Relaxed point defects in TaAuK2O4 (P4/mmm)

Each is one defect in a periodic cell, named by the atoms that it adds and removes. Nearby atoms may have rearranged, and its site needn't be the most stable one. Unless it was free, the lattice is the bulk crystal's, which may come from another functional.

O in place of one Ta atom (Au8K16O33Ta7, charge -4, atomic moments summing to 0.9 μB), loosely relaxed in r2SCAN:
64
Lattice="0 8.013 -7.8806 8.013 0 -7.8806 -8.013 0 -7.8806" pbc="T T T"
Au 0.004 8.001 -19.625
K -1.995 6.025 -17.759
K 1.978 6.002 -17.754
O 3.8 7.987 -17.757
O -0.004 3.954 -17.712
O -3.881 7.991 -17.747
O 0.01 7.973 -17.659
O -0.383 1.22 -16.148
O -1.969 3.885 -15.777
Ta 3.98 4.013 -15.76
Ta -0.026 4.104 -15.76
O -3.896 5.941 -15.758
O -0.014 5.997 -15.774
O 3.958 5.957 -15.766
O 5.784 7.903 -15.827
O -1.957 7.97 -15.776
Ta 3.988 8.005 -15.77
O 2.012 4.079 -15.747
O -5.806 7.939 -15.745
O 1.952 7.915 -15.729
O 0.468 2.157 -15.537
K -1.846 1.802 -13.952
K -6.18 6.165 -13.915
K 6.184 6.19 -13.928
O -3.966 3.964 -13.79
O 4.007 3.999 -13.784
O -0.029 4.11 -13.784
K -2 6.02 -13.772
K 1.994 6.03 -13.765
O -3.841 7.978 -13.775
O -0.039 8.009 -13.846
K 2.05 1.819 -13.697
O 0.034 0.04 -13.621
Au -4.002 3.974 -11.822
Au -0.007 3.996 -11.823
Au 4.013 4.02 -11.82
Au -4.014 7.95 -11.824
Au 4.015 8.001 -11.826
O 0.05 7.92 -10.016
K 5.918 1.889 -9.947
K -1.993 1.978 -9.862
K 1.968 1.987 -9.855
O 0.006 3.877 -9.864
O -4.028 3.967 -9.855
O 4.017 3.997 -9.853
K -6.09 1.814 -9.762
K -1.86 6.132 -9.748
K 1.882 6.128 -9.718
Ta -4.011 -0.001 -7.879
Ta -0.005 0.047 -7.882
O -3.976 2.003 -7.866
O 0.042 1.97 -7.882
O 3.952 1.996 -7.905
O -2.023 3.953 -7.886
Ta -0.031 4.04 -7.879
O 2.036 3.97 -7.865
Ta 3.979 3.993 -7.872
O 0.017 5.834 -7.89
O 3.904 0.005 -5.903
K -1.997 1.991 -5.924
K 1.99 1.981 -5.907
O -0.005 3.901 -5.884
Au -0.009 0.03 -4.011
Au -0.001 3.947 -3.924

O in place of one Au atom (Au7K16O33Ta8, charge -3), relaxed in r2SCAN:
64
Lattice="0 8.013 -7.8806 8.013 0 -7.8806 -8.013 0 -7.8806" pbc="T T T"
Ta 0.021 8.005 -23.567
O 0.183 8.003 -21.743
O -2 7.999 -19.709
K -1.906 6.176 -17.916
K 1.992 6.046 -17.773
O 0.023 3.992 -17.735
O -4.127 8.01 -17.7
O 0.176 8.001 -17.665
O 4.041 8.004 -17.732
O 0.02 2.017 -15.774
Ta -3.978 4 -15.765
O -1.985 3.997 -15.763
Ta 0.01 4 -15.764
O 2.023 4 -15.762
O -3.99 5.993 -15.759
O 0.018 5.98 -15.754
O 4.022 5.994 -15.769
O -5.975 8.007 -15.777
Ta -4.002 8.007 -15.807
O -1.995 8.005 -15.808
Ta 0.021 8.005 -15.839
O 2.036 8.005 -15.759
Ta 4.011 8.007 -15.721
O 6.018 8.006 -15.717
K 1.989 1.95 -13.753
O -3.992 4.011 -13.796
O 0.02 4.006 -13.792
O 4.021 3.993 -13.795
K -6.018 6.046 -13.759
K -1.974 6.038 -13.809
K 2 6.036 -13.769
O -3.976 8.01 -13.798
O -0.005 8.004 -13.798
K -1.905 1.823 -13.619
K 6.108 6.176 -13.617
Au -3.987 4.012 -11.823
Au 0.016 4.022 -11.824
Au 4.022 3.985 -11.824
Au -3.981 8.008 -11.824
Au 0.008 8.002 -11.823
K -1.901 1.816 -10.036
K 1.989 1.948 -9.894
K -6.017 1.965 -9.872
O -3.991 4.009 -9.85
O 0.02 3.996 -9.855
O 4.024 3.985 -9.852
K 1.999 6.035 -9.88
K 6.039 1.961 -9.842
K -1.975 6.035 -9.84
O -0.011 8.002 -9.848
O -3.989 2.007 -7.875
O 0.018 2.017 -7.87
O 4.024 2.006 -7.89
Ta -3.978 4 -7.883
O -1.985 4.001 -7.881
Ta 0.01 4 -7.884
O 2.023 3.999 -7.885
O 0.021 5.98 -7.899
O 3.879 0.002 -5.949
K -1.972 1.962 -5.924
K 1.996 1.968 -5.894
O 0.023 4.001 -5.912
Au 3.839 0.008 -3.944
Au 0.022 3.975 -3.943

O in place of one Au atom (Au7K16O33Ta8, charge -2, atomic moments summing to 0.8 μB), loosely relaxed in r2SCAN:
64
Lattice="0 8.013 -7.8806 8.013 0 -7.8806 -8.013 0 -7.8806" pbc="T T T"
Ta 0.023 8.006 -23.567
O 0.143 8.008 -21.733
O -2.053 8.005 -19.707
K -1.915 6.127 -17.866
K 1.988 6.042 -17.779
O 0.022 3.995 -17.735
O -4.104 8.004 -17.721
O 0.14 8.003 -17.675
O 4.036 8.004 -17.732
O 0.02 2.015 -15.774
Ta -3.978 3.999 -15.765
O -1.984 3.999 -15.764
Ta 0.014 4 -15.764
O 2.025 3.999 -15.764
O -3.987 5.997 -15.762
O 0.019 5.983 -15.755
O 4.025 5.998 -15.768
O -5.971 8.005 -15.773
Ta -3.999 8.006 -15.79
O -1.998 8.005 -15.801
Ta 0.023 8.006 -15.841
O 2.041 8.005 -15.757
Ta 4.014 8.006 -15.739
O 6.015 8.006 -15.726
O -3.989 4.009 -13.796
O 0.02 4.003 -13.793
O 4.024 3.996 -13.796
K -6.024 6.043 -13.751
K -1.968 6.028 -13.803
K 1.997 6.015 -13.788
O -3.979 8.009 -13.797
O 0.013 8.007 -13.794
O 3.907 8.009 -13.808
K -1.915 1.872 -13.665
K 1.988 1.956 -13.748
K 6.098 6.127 -13.666
Au -3.986 4.008 -11.824
Au 0.018 4.02 -11.824
Au 4.026 3.993 -11.824
Au -3.972 8.007 -11.824
Au 0.02 8.007 -11.823
Au 3.85 8.006 -11.824
K -1.914 1.869 -9.983
K -6.017 1.984 -9.859
K 1.987 1.954 -9.899
O -3.988 4.004 -9.852
O 0.022 3.996 -9.855
O 4.027 3.99 -9.852
K 1.996 6.013 -9.86
O 0.01 8.004 -9.853
K 6.044 1.971 -9.845
K -1.969 6.026 -9.846
O -3.987 2.001 -7.881
O 0.019 2.015 -7.871
O 4.026 2.001 -7.886
Ta -3.978 3.999 -7.884
O -1.984 4 -7.884
Ta 0.014 4 -7.884
O 2.026 3.999 -7.885
O 0.02 5.983 -7.895
K -1.968 1.972 -5.921
K 1.997 1.987 -5.908
O 0.021 4.002 -5.912
Au 0.017 3.978 -3.943

K in place of one O atom (Au8K17O31Ta8, charge +1), loosely relaxed in r2SCAN:
64
Lattice="0 8.013 -7.8806 8.013 0 -7.8806 -8.013 0 -7.8806" pbc="T T T"
K -1.529 7.99 -19.653
K 1.965 6.043 -17.815
O -0.017 3.958 -17.738
O -4.131 8.01 -17.737
O -0.074 8.008 -17.679
O 4.101 8.011 -17.717
K -2.037 5.909 -17.64
O -2.001 3.985 -15.792
Ta 0.002 4.026 -15.774
O 2.003 4.04 -15.812
O -4.011 5.994 -15.79
O -0.018 5.99 -15.766
O 4.025 6.022 -15.795
O 2.014 8.012 -15.802
O 0.017 1.961 -15.704
K -2.034 2.117 -13.882
K 2.12 2.228 -13.894
K -5.896 5.79 -13.891
K 5.975 5.895 -13.889
O -3.982 3.956 -13.836
O -0.009 3.995 -13.814
O 4.032 4.062 -13.837
K -2.005 6.018 -13.77
K 1.972 6.005 -13.809
Au 1.151 0.007 -12.417
Au -3.986 3.979 -11.86
Au 4.031 4.033 -11.86
Au 0.012 8.011 -11.876
Au -0.018 4.004 -11.836
Au 7.988 4.013 -11.836
K 1.965 1.97 -9.931
K 5.989 2.013 -9.919
K -6.003 2.063 -9.897
O -3.998 4.021 -9.886
O 4.014 3.986 -9.885
O -0.015 4.053 -9.857
K 2.013 5.948 -9.894
K -2.023 6 -9.922
O -0.016 8.01 -9.893
K -2.033 2.097 -9.768
Ta -4.004 0 -7.868
O -2.039 0.001 -7.905
Ta -0.01 -0.001 -7.945
Ta 3.988 0 -7.889
O -4.011 2.019 -7.914
O -0.017 2.023 -7.886
O 4.024 1.99 -7.911
Ta -4.008 4.03 -7.93
O -2.001 4.027 -7.916
Ta 0.001 3.987 -7.895
O 2.003 3.974 -7.929
Ta 4.004 3.981 -7.927
O -6.048 0.002 -7.832
O 0.017 6.054 -7.821
O 6.08 0 -7.712
O -3.974 0.003 -5.938
O -0.002 0.002 -5.931
O 3.932 0.002 -5.911
K -2.004 1.995 -5.893
K 1.969 2.01 -5.928
O -0.014 4.024 -5.933
Au -3.99 0.003 -3.949
Au 3.652 0.001 -3.946
Ta 0.03 0 -0.173

K in place of one O atom (Au8K17O31Ta8, charge +3), loosely relaxed in r2SCAN:
64
Lattice="0 8.013 -7.8806 8.013 0 -7.8806 -8.013 0 -7.8806" pbc="T T T"
K -1.054 8.011 -20.331
Au 1.57 8.006 -19.084
K -2.023 5.954 -17.752
O -4.111 8.01 -17.753
O -0.025 3.88 -17.709
K 2.039 5.662 -17.664
Ta 0.002 8.011 -15.854
Ta -4.03 4.048 -15.774
O -2.023 4.019 -15.769
O -4.018 6.035 -15.778
O 0.004 5.994 -15.842
O 3.976 6.001 -15.794
Ta -4.012 8.011 -15.81
Ta 3.986 8.012 -15.79
O 1.974 3.937 -15.746
Ta -0.028 4 -15.749
O -0.047 1.91 -15.635
K -2.179 2.209 -13.888
K 5.835 5.805 -13.889
K 2.035 2.055 -13.793
O -0.043 3.992 -13.79
O 3.977 3.964 -13.813
O -4.035 4.053 -13.812
K -5.977 5.959 -13.791
K -2.006 6.009 -13.815
K 1.985 5.978 -13.802
Au -4.015 3.997 -11.836
Au -0.042 4.03 -11.811
Au 3.999 4.015 -11.836
Au 7.971 3.983 -11.812
Au 3.895 8.011 -11.847
O -0.094 0 -10.063
O -0.068 8.011 -10.023
O 4.178 -0.001 -9.886
K -5.997 2.029 -9.933
K -2.023 2.055 -9.872
K 5.94 2.084 -9.913
O -4.003 3.935 -9.857
O 4.011 4.071 -9.857
K -2.072 5.928 -9.912
K 2.017 5.98 -9.931
K 2.036 2.353 -9.774
O -0.026 4.132 -9.828
O 1.995 0.001 -8.058
O -2.004 0 -8.003
O 0.002 2.022 -7.96
O -4.019 1.978 -7.899
O 3.977 2.014 -7.909
Ta -4.029 3.961 -7.894
O -2.023 3.996 -7.89
Ta -0.028 4.01 -7.868
O 1.975 4.079 -7.863
O -6.096 0.001 -7.849
O 6.048 0.002 -7.755
O -0.049 6.106 -7.751
O 0.016 0.002 -6.053
O -3.994 0.004 -5.938
O 3.958 -0.001 -5.946
K -2.006 2.004 -5.936
K 1.986 2.034 -5.922
O -0.044 4.023 -5.909
Au -0.039 0 -4.11
Au -3.961 0.003 -3.98
Ta -0.023 -0.001 -0.308

K in place of one O atom (Au8K17O31Ta8, charge -3), loosely relaxed in r2SCAN:
64
Lattice="0 8.013 -7.8806 8.013 0 -7.8806 -8.013 0 -7.8806" pbc="T T T"
Au 1.14 7.706 -19.793
Au -0.009 4.065 -19.192
K -2 6.164 -17.903
O 4.012 7.998 -17.808
K 2.105 5.94 -17.734
O -0.037 2.057 -16.207
O -2.037 4.018 -16.082
O 1.957 3.996 -15.978
O -0.036 5.99 -15.991
Ta -0.039 3.985 -15.896
O -4.015 6.018 -15.859
O 3.987 6.017 -15.846
K -2.166 2.016 -14.118
O -0.144 3.762 -14.106
O -0.217 0.375 -14.049
K 1.993 2.011 -13.963
K 2.012 6.095 -14.035
O -3.92 4.006 -13.921
O 3.85 4.04 -13.897
K -5.987 5.852 -13.934
K -1.979 6.024 -13.908
O -0.017 7.968 -13.914
K 6.168 6.079 -13.725
K -0.356 2.244 -11.916
Au -3.928 3.986 -11.931
Au 3.874 4.062 -11.932
Au 0.258 5.175 -11.888
Au -4.056 7.996 -11.916
K 5.946 1.935 -10.093
K -5.994 1.951 -10.015
O 3.908 4.047 -9.969
O -0.012 7.994 -9.964
O -4.025 0.03 -9.937
O -0.255 0.278 -9.858
K 1.97 2.041 -9.871
O -3.963 3.998 -9.945
K -1.98 5.992 -9.927
O -0.172 3.746 -9.753
K 2.034 6.094 -9.81
K -2.152 2.025 -9.717
Ta -0.029 0.05 -8.016
O 1.981 0.015 -8.032
Ta 3.991 0.002 -8.011
O 5.946 0.006 -8.045
O 3.964 2.024 -8.023
Ta -4.014 4.023 -7.951
Ta 3.983 4.023 -8.033
O -6.031 0.027 -7.943
Ta -4.016 0.009 -7.925
O -2.067 0.003 -7.916
O -4.055 2.023 -7.943
Ta -0.027 4.011 -7.88
O 2.004 4.016 -7.948
O -0.032 6.044 -7.928
O -0.013 2.002 -7.764
O -2.082 4.032 -7.838
O -3.989 0.012 -6.02
O 3.979 0.042 -6.016
K 1.899 2.046 -5.899
O -0.035 4.033 -5.936
K -1.944 2.049 -5.84
Au -0.009 0.002 -4.057
Au 3.998 0.048 -4.039
Ta -0.028 0.033 -0.111

K in place of one O atom (Au8K17O31Ta8, charge +2, atomic moments summing to 0.7 μB), loosely relaxed in r2SCAN:
64
Lattice="0 8.013 -7.8806 8.013 0 -7.8806 -8.013 0 -7.8806" pbc="T T T"
K -1.314 8.012 -20.111
O -0.099 8.012 -17.84
O -0.015 3.928 -17.732
K 2.051 5.815 -17.674
K -2.038 5.949 -17.719
O -4.153 8.01 -17.734
O 4.19 8.012 -17.72
Ta -0.002 8.012 -15.87
O -2.016 4.022 -15.786
Ta -0.016 4.014 -15.771
O 1.985 3.977 -15.771
O -4.024 6.021 -15.784
O 0 5.995 -15.821
O 4.004 6.004 -15.781
O -0.027 1.939 -15.701
K -2.124 2.203 -13.906
K 5.888 5.811 -13.908
K 2.048 2.073 -13.823
O -4.021 4.031 -13.82
O -0.03 3.986 -13.81
O 3.991 3.987 -13.821
K -5.965 5.942 -13.822
K -1.999 6.021 -13.797
K 1.977 5.989 -13.808
Au -0.016 8.011 -11.968
Au -4.015 3.997 -11.845
Au -0.025 4.004 -11.831
Au 4.001 4.014 -11.845
Au 7.984 4.01 -11.831
Au 3.776 8.01 -11.824
Au 1.415 0.001 -11.543
O -0.058 8.01 -9.992
K -6.005 2.045 -9.919
K 5.96 2.069 -9.925
O -4.012 3.968 -9.866
O 4.002 4.039 -9.866
O -0.015 4.083 -9.851
K -2.052 5.943 -9.928
K 2.01 5.964 -9.917
K -2.037 2.061 -9.84
K 2.05 2.197 -9.791
O -2.018 0 -7.975
O 2.013 -0.001 -8.011
Ta -4.005 0 -7.889
Ta 3.992 -0.001 -7.899
O -4.024 1.992 -7.906
O 0 2.018 -7.941
O 4.005 2.009 -7.896
Ta -4.027 3.978 -7.904
O -2.016 3.993 -7.907
Ta -0.017 3.998 -7.89
O 1.985 4.036 -7.889
Ta 3.986 4.033 -7.903
O -6.097 0.002 -7.809
O -0.027 6.075 -7.817
O 6.083 0 -7.682
O 0.018 0.002 -6.029
O -3.953 0.004 -5.946
O 3.947 -0.001 -5.919
K -1.998 1.992 -5.92
K 1.977 2.024 -5.928
O -0.032 4.03 -5.929
Au -3.903 0.002 -3.959
Ta -0.009 -0.001 -0.278

Ta in place of one O atom (Au8K16O31Ta9, charge +1), loosely relaxed in r2SCAN:
64
Lattice="0 8.013 -7.8806 8.013 0 -7.8806 -8.013 0 -7.8806" pbc="T T T"
Au -0.47 7.681 -19.851
Au -3.728 7.963 -19.744
K 1.987 6.06 -17.811
O 0.014 4.041 -17.686
K -2.019 5.971 -17.688
O 0.147 2.134 -15.784
O 2.004 4.123 -15.802
O -3.983 6.045 -15.787
O 0.004 6.078 -15.759
Ta -4.022 4.036 -15.73
O -2.012 4.031 -15.742
Ta 3.977 4.032 -15.739
Ta 0.038 4.132 -15.736
O 4.038 6.03 -15.729
O -5.98 8.005 -15.743
Ta 6.62 7.29 -14.36
O 4.617 7.942 -13.858
O 3.752 3.863 -13.765
O -4.049 4.095 -13.772
O 0.055 4.096 -13.757
K -1.997 6.06 -13.772
K 1.922 1.931 -13.715
K -1.99 2.325 -13.676
K -5.985 6.07 -13.735
K 2.058 6.086 -13.745
K 5.892 4.993 -13.09
Au -0.024 7.979 -11.91
Au 3.662 3.836 -11.766
Au -4.025 4.081 -11.796
Au 0.04 4.141 -11.759
Au -7.786 3.884 -11.748
K -5.858 2.046 -9.964
K 5.97 2.145 -9.959
O -0.084 7.819 -9.963
O -4.009 0.003 -9.891
O 3.995 0.017 -9.881
K -1.954 2.049 -9.905
K 1.926 2.002 -9.882
K -2.044 5.991 -9.873
K 2.066 6.038 -9.892
O 0.114 0.055 -9.829
O -3.964 4.041 -9.821
O 3.915 3.965 -9.816
O -0.033 4.2 -9.759
Ta -7.847 0.291 -8.142
O 6.012 0.35 -8.065
Ta 3.999 0.049 -7.974
Ta -3.934 0.029 -7.919
O -1.98 0.043 -7.929
Ta 0.034 0.027 -7.942
O -4.026 2.011 -7.931
O 0.001 2.057 -7.926
O 1.963 4.146 -7.856
O 2.061 0.027 -7.798
O 3.92 2.049 -7.812
Ta 0.014 3.958 -7.802
O -2.018 4.008 -7.717
O -0.246 6.068 -7.427
O 0.021 0.087 -5.968
O -3.976 0.03 -5.946
K -2.003 1.915 -5.911
K 2.077 1.959 -5.827
O 0.152 3.83 -5.845
Au -3.98 0.024 -3.978

Ta in place of one O atom (Au8K16O31Ta9, charge +3), loosely relaxed in r2SCAN:
64
Lattice="0 8.013 -7.8806 8.013 0 -7.8806 -8.013 0 -7.8806" pbc="T T T"
Au -0.503 7.74 -19.942
Au -3.729 7.973 -19.706
K 1.952 6.043 -17.861
O 0.069 3.957 -17.667
K -2.021 5.953 -17.709
O 2.037 4.193 -15.773
O -3.968 6.041 -15.779
O -0.025 6.07 -15.805
O 0.141 2.092 -15.682
O -1.991 4.024 -15.742
Ta 4.02 4.025 -15.715
Ta -4.023 4.072 -15.723
Ta 0.049 4.154 -15.725
O -6.028 7.955 -15.696
O 2.045 7.964 -15.738
O 4.335 6.127 -15.598
Ta 6.374 7.18 -14.37
O 3.789 3.904 -13.751
O -4.045 4.064 -13.765
O 0.07 4.115 -13.754
K 1.951 1.976 -13.696
K -6.016 6.04 -13.71
K -1.999 6.052 -13.743
K 2.063 6.093 -13.727
K -1.974 2.354 -13.649
K 5.964 4.896 -12.988
Au -4.023 4.104 -11.779
Au 0.055 4.155 -11.755
Au -7.73 3.83 -11.739
Au 3.667 3.857 -11.75
K -5.84 2.076 -9.958
K 5.975 2.147 -9.956
O 0.025 7.989 -9.967
O -4.051 0.006 -9.87
O 0.033 0.02 -9.896
O 3.949 0.011 -9.916
K 1.885 2.013 -9.948
K -1.98 2.092 -9.924
K -2.004 6.037 -9.936
K 2.057 6.036 -9.91
O 3.911 3.954 -9.797
O -3.952 4.135 -9.788
O -0.026 4.204 -9.75
O 6.047 0.219 -8.12
Ta -7.855 0.287 -8.117
Ta -0.03 0.025 -7.98
Ta 3.916 0.084 -8.047
O 0.056 2.028 -7.954
Ta -3.955 0.035 -7.91
O -2.001 0.069 -7.95
O -4.062 2.031 -7.922
O 3.953 2.007 -7.836
Ta 0.017 3.93 -7.806
O 1.973 4.154 -7.847
O -2.001 3.91 -7.7
O -0.394 6.081 -7.442
O -3.989 0.032 -5.963
O 0.007 0.043 -6.006
O 4.605 0.004 -5.946
K -1.995 1.884 -5.879
K 2.095 1.94 -5.844
O 0.174 3.828 -5.848
Au 0.002 0.012 -4.055
Au -4.012 0.026 -4.006

Ta in place of one O atom (Au8K16O31Ta9, charge +5), loosely relaxed in r2SCAN:
64
Lattice="0 8.013 -7.8806 8.013 0 -7.8806 -8.013 0 -7.8806" pbc="T T T"
Au -0.762 7.694 -19.967
Au -3.812 7.996 -19.686
K 1.918 6.013 -17.919
O -0.05 7.986 -17.826
O 4.116 7.972 -17.767
O 0.101 3.876 -17.666
K -2.026 5.872 -17.738
O -4.023 7.997 -17.727
O 2.018 7.867 -15.851
Ta -0.069 7.952 -15.911
O 2.077 4.188 -15.765
O -0.047 6.014 -15.834
O -3.926 6.052 -15.759
O -6.008 7.925 -15.773
Ta -3.931 8.001 -15.781
O 0.212 2.015 -15.66
O -1.987 3.96 -15.733
Ta -4.036 4.115 -15.721
Ta 0.05 4.08 -15.726
O 4.575 6.213 -15.339
Ta 5.954 7.184 -14.365
O -4.063 4.054 -13.763
O 0.098 4.08 -13.764
K 1.981 1.97 -13.667
O 3.835 3.9 -13.747
K -6.059 6.045 -13.682
K -1.973 6.018 -13.717
K 2.048 6.058 -13.726
K -1.984 2.408 -13.561
K 6.064 4.794 -13.015
Au -3.956 8.002 -11.876
Au -4.023 4.146 -11.764
Au 0.074 4.153 -11.765
Au -7.687 3.783 -11.746
Au 3.709 3.879 -11.746
K 1.831 1.99 -10.089
K -5.788 2.085 -9.979
K -1.978 2.088 -9.954
K 5.978 2.164 -9.967
K 2.082 6.008 -9.974
K -1.967 5.986 -9.939
O 3.929 3.989 -9.792
O -3.926 4.205 -9.754
O -0.001 4.202 -9.753
Ta -7.805 0.206 -8.201
Ta 3.801 0.218 -8.076
O 0.128 1.979 -8
O -2 0.073 -7.928
O -4.037 2.028 -7.925
O 3.803 2.05 -7.941
O 1.98 4.236 -7.864
Ta 0.056 3.822 -7.83
Ta -3.989 3.92 -7.819
O 6.115 0.517 -7.745
O -1.935 3.968 -7.694
O -0.435 6.493 -7.345
O 0.043 0.011 -6.053
O -4.025 0.033 -5.956
O 4.34 0.217 -5.948
K -1.973 1.841 -5.864
O 0.23 3.827 -5.875
K 2.105 1.94 -5.804
Au 0.043 0.03 -4.106
O 0.01 0.028 -2.121

Ta in place of one O atom (Au8K16O31Ta9, charge -1), loosely relaxed in r2SCAN:
64
Lattice="0 8.013 -7.8806 8.013 0 -7.8806 -8.013 0 -7.8806" pbc="T T T"
Ta 0.054 7.918 -23.493
Au 0.05 7.991 -19.65
Au 0.277 4.978 -19.533
K -2.028 5.992 -17.723
O -4.066 7.94 -17.701
O -0.019 7.97 -17.712
O 4.103 8 -17.679
K 2.131 6.135 -17.629
O -0.407 3.232 -17.364
O 1.97 3.956 -15.807
Ta -3.98 7.998 -15.785
O -2.074 8.004 -15.832
Ta -4.016 4.021 -15.724
O -4.073 6.029 -15.692
O -0.074 5.981 -15.749
O 4.003 6.003 -15.714
Ta 3.995 7.995 -15.707
O -2.061 4.043 -15.602
Ta 0.031 4.05 -15.612
O -4.055 3.948 -13.772
O 3.994 3.967 -13.795
K 2.066 5.929 -13.842
K -5.933 6.012 -13.781
O 0.116 0.08 -13.742
K 2.075 1.995 -13.689
O 0.067 3.861 -13.736
K 6.007 5.939 -13.701
K -1.952 6.095 -13.66
K -2.043 1.942 -13.319
Au 4.058 0.043 -11.785
Au -4.062 4.037 -11.808
Au 0.029 3.985 -11.774
Au 4.044 3.958 -11.798
Au 3.852 7.957 -11.792
Au 0.791 7.455 -11.666
K -6.005 2.017 -9.891
K -2.011 1.977 -9.92
K 2.031 1.983 -9.874
K -1.919 6.074 -9.91
O 4.041 4.012 -9.81
O -4.047 4.07 -9.849
O 0.002 4.071 -9.845
K 2.092 5.824 -9.708
Ta 6.339 2.03 -8.542
O -0.024 1.989 -8.069
O -2.054 4.008 -7.967
Ta -0.002 -0.001 -7.857
O 2.002 0.022 -7.853
O -6.086 0.128 -7.937
O -4.049 2.006 -7.944
O 4.2 2.004 -7.928
Ta -3.991 4.006 -7.913
O -0.075 6.036 -7.892
Ta -0.013 3.896 -7.85
O 1.978 3.959 -7.826
O 5.982 0.103 -7.575
K -2.172 1.99 -6.163
O -0.214 0.206 -6.028
O -0.186 3.754 -6.017
O -4.046 0.035 -5.899
O 3.903 0.042 -5.887
K 1.939 1.99 -5.841
K -0.723 2.059 -3.828
O -0.55 0.685 -1.586

Ta in place of one O atom (Au8K16O31Ta9, charge -3), loosely relaxed in r2SCAN:
64
Lattice="0 8.013 -7.8806 8.013 0 -7.8806 -8.013 0 -7.8806" pbc="T T T"
Au -4.009 7.97 -19.651
K 1.952 6.048 -17.794
K -1.942 6.057 -17.826
O -0.015 3.941 -17.726
O 0.105 8.002 -17.677
O 2.034 4.021 -15.868
Ta 0.054 4.018 -15.772
O -1.987 4.066 -15.762
O -4.012 6.017 -15.795
O 0.019 6.018 -15.797
O 4.03 5.993 -15.763
O -2.013 8.007 -15.801
Ta 0.008 8.009 -15.812
Ta 3.983 8.007 -15.825
O 5.958 8.002 -15.827
O 0.041 2.04 -15.664
Ta -0.023 0.008 -15.623
O -6.026 8.01 -15.541
K 2.024 2.022 -13.763
O 3.881 3.932 -13.828
O -4.121 4.121 -13.834
O 0.215 4.187 -13.817
K -6.011 5.992 -13.762
K -1.962 6.086 -13.808
K 2.06 6.09 -13.793
O -3.885 8.005 -13.794
O 4.022 8.007 -13.828
Ta -1.91 0.012 -13.69
K -1.932 2.852 -13.523
K 6.092 5.181 -13.516
Au 0.064 0.053 -12.087
Au -7.822 3.877 -11.817
Au 3.876 3.948 -11.831
Au -4.141 4.086 -11.827
Au 0.203 4.104 -11.821
O 3.929 0.001 -9.881
K -1.953 1.949 -9.946
K 1.957 1.963 -9.901
O -3.963 4.01 -9.856
O 4.029 3.992 -9.865
O 0.008 4.054 -9.853
O -4.142 0.006 -9.781
K -6.031 1.941 -9.821
K 6.024 2 -9.838
K -1.976 6.005 -9.845
K 1.974 6.069 -9.815
O 2.03 3.977 -7.968
Ta -4.019 0.002 -7.862
O 2.001 0.004 -7.857
O -4.009 1.993 -7.895
O 0.003 1.994 -7.928
O 4.042 2.027 -7.869
O -1.976 3.949 -7.87
Ta -4.006 4.003 -7.913
Ta 0.045 3.992 -7.897
Ta 4.016 4.017 -7.918
O 0.037 5.963 -7.808
O 0.002 0.005 -5.889
K -1.963 1.929 -5.93
K 2.073 1.933 -5.913
O 0.198 3.812 -5.937
Au -4.021 0.002 -3.96
Au -0.052 0.003 -3.895
O -0.032 0.005 -1.897

Ta in place of one O atom (Au8K16O31Ta9, charge +2, atomic moments summing to 0.8 μB), loosely relaxed in r2SCAN:
64
Lattice="0 8.013 -7.8806 8.013 0 -7.8806 -8.013 0 -7.8806" pbc="T T T"
Au -0.438 7.712 -19.846
Au -3.718 7.951 -19.739
K 1.988 6.052 -17.82
O 0.031 4.031 -17.681
K -2.011 5.968 -17.704
O 0.139 2.113 -15.779
O 2.009 4.135 -15.792
O -3.978 6.043 -15.789
O -0.001 6.078 -15.761
Ta -4.025 4.047 -15.731
O -2.002 4.032 -15.744
Ta 3.989 4.025 -15.734
Ta 0.038 4.146 -15.734
O 4.091 6.064 -15.713
O -6.001 7.985 -15.738
Ta 6.575 7.268 -14.314
O 4.63 7.947 -13.858
O 3.761 3.878 -13.764
O -4.046 4.085 -13.773
O 0.056 4.089 -13.758
K -2.002 6.054 -13.754
K 1.927 1.946 -13.716
K -1.993 2.334 -13.671
K -5.985 6.055 -13.725
K 2.057 6.082 -13.737
K 5.913 4.963 -13.061
Au -0.014 7.993 -11.918
Au 3.666 3.84 -11.763
Au -4.024 4.086 -11.793
Au 0.042 4.143 -11.759
Au -7.77 3.879 -11.746
K -5.849 2.06 -9.976
O -0.065 7.852 -9.968
O -4.016 0.005 -9.891
O 3.981 0.036 -9.892
K 1.904 2.017 -9.905
K -1.962 2.066 -9.913
K 5.973 2.139 -9.949
K -2.037 6.003 -9.888
K 2.066 6.032 -9.909
O 0.096 0.042 -9.837
O 3.916 3.958 -9.811
O -3.964 4.061 -9.813
O -0.032 4.203 -9.756
Ta -7.841 0.285 -8.145
O 6.024 0.266 -8.066
Ta 3.96 0.056 -8.001
Ta -3.935 0.027 -7.92
Ta 0.008 0.035 -7.943
O -1.986 0.052 -7.931
O -4.041 2.015 -7.93
O 0.01 2.053 -7.931
O 1.967 4.146 -7.855
O 2.055 0.024 -7.811
O 3.937 2.032 -7.818
Ta 0.012 3.96 -7.803
O -2.022 3.983 -7.714
O -0.29 6.082 -7.426
O -3.988 0.029 -5.957
O 0.017 0.078 -5.976
K -2.003 1.909 -5.894
K 2.083 1.961 -5.827
O 0.157 3.837 -5.847
Au -3.996 0.034 -3.99
